Relaxed structures: Fm-3m Ir(110) on P63/mmc MnAs(10-10)

2 cells of Ir(110) on 1 of MnAs(10-10), with [001] along [1-210]; the film is strained by +4.9% and −2.5% in the plane and −0.2% along its normal. The learned potential PET-MAD placed the film on the substrate, for up to three pairs of terminations. DFT then relaxed up to 6 Å on each side of the interface, with the rest of the substrate held and the rest of the film rigid, and the same atoms of each slab alone.

The interface (As8Ir18Mn8), relaxed in r2SCAN+rVV10:
34
Lattice="3.736 0 0 0 5.6858 0 0 0 38.4" pbc="T T F"
As 0 1.421 7.262
Mn 1.868 0 8.34
Mn 1.868 2.843 8.34
As 0 4.264 9.419
As 1.868 1.421 10.497
Mn 0 0 11.576
Mn 0 2.843 11.576
As 1.868 4.264 12.654
As 0 1.421 13.733
Mn 1.868 2.848 14.807
Mn 1.868 5.68 14.807
As 0 4.263 15.912
As 1.868 1.42 16.951
Mn 3.736 0.097 18.062
Mn 0 2.741 18.063
As 1.867 4.263 18.838
Ir 3.735 1.415 20.332
Ir 3.735 4.257 20.37
Ir 1.867 0.055 21.692
Ir 1.867 2.773 21.692
Ir 3.735 1.414 23.042
Ir 3.735 4.257 23.018
Ir 1.867 2.843 24.396
Ir 1.867 5.671 24.396
Ir 3.735 1.414 25.752
Ir 3.735 4.257 25.752
Ir 1.867 2.835 27.064
Ir 1.867 5.678 27.064
Ir 0.001 1.414 28.439
Ir 0.001 4.257 28.439
Ir 1.87 2.834 29.835
Ir 1.87 5.677 29.835
Ir 0.002 1.414 31.032
Ir 0.002 4.257 31.032

The strained slab of Fm-3m Ir(110) alone (Ir18), relaxed in r2SCAN+rVV10:
18
Lattice="3.736 0 0 0 5.6858 0 0 0 24" pbc="T T F"
Ir 3.731 1.407 6.721
Ir 3.731 4.249 6.721
Ir 1.863 2.829 7.924
Ir 1.863 5.671 7.924
Ir 3.731 1.407 9.304
Ir 3.731 4.25 9.304
Ir 1.863 2.828 10.665
Ir 1.863 5.671 10.665
Ir 3.731 1.407 12.007
Ir 3.731 4.25 12.007
Ir 1.863 2.828 13.318
Ir 1.863 5.671 13.318
Ir 3.733 1.407 14.694
Ir 3.733 4.25 14.694
Ir 1.866 2.827 16.09
Ir 1.866 5.67 16.09
Ir 3.734 1.407 17.286
Ir 3.734 4.25 17.286
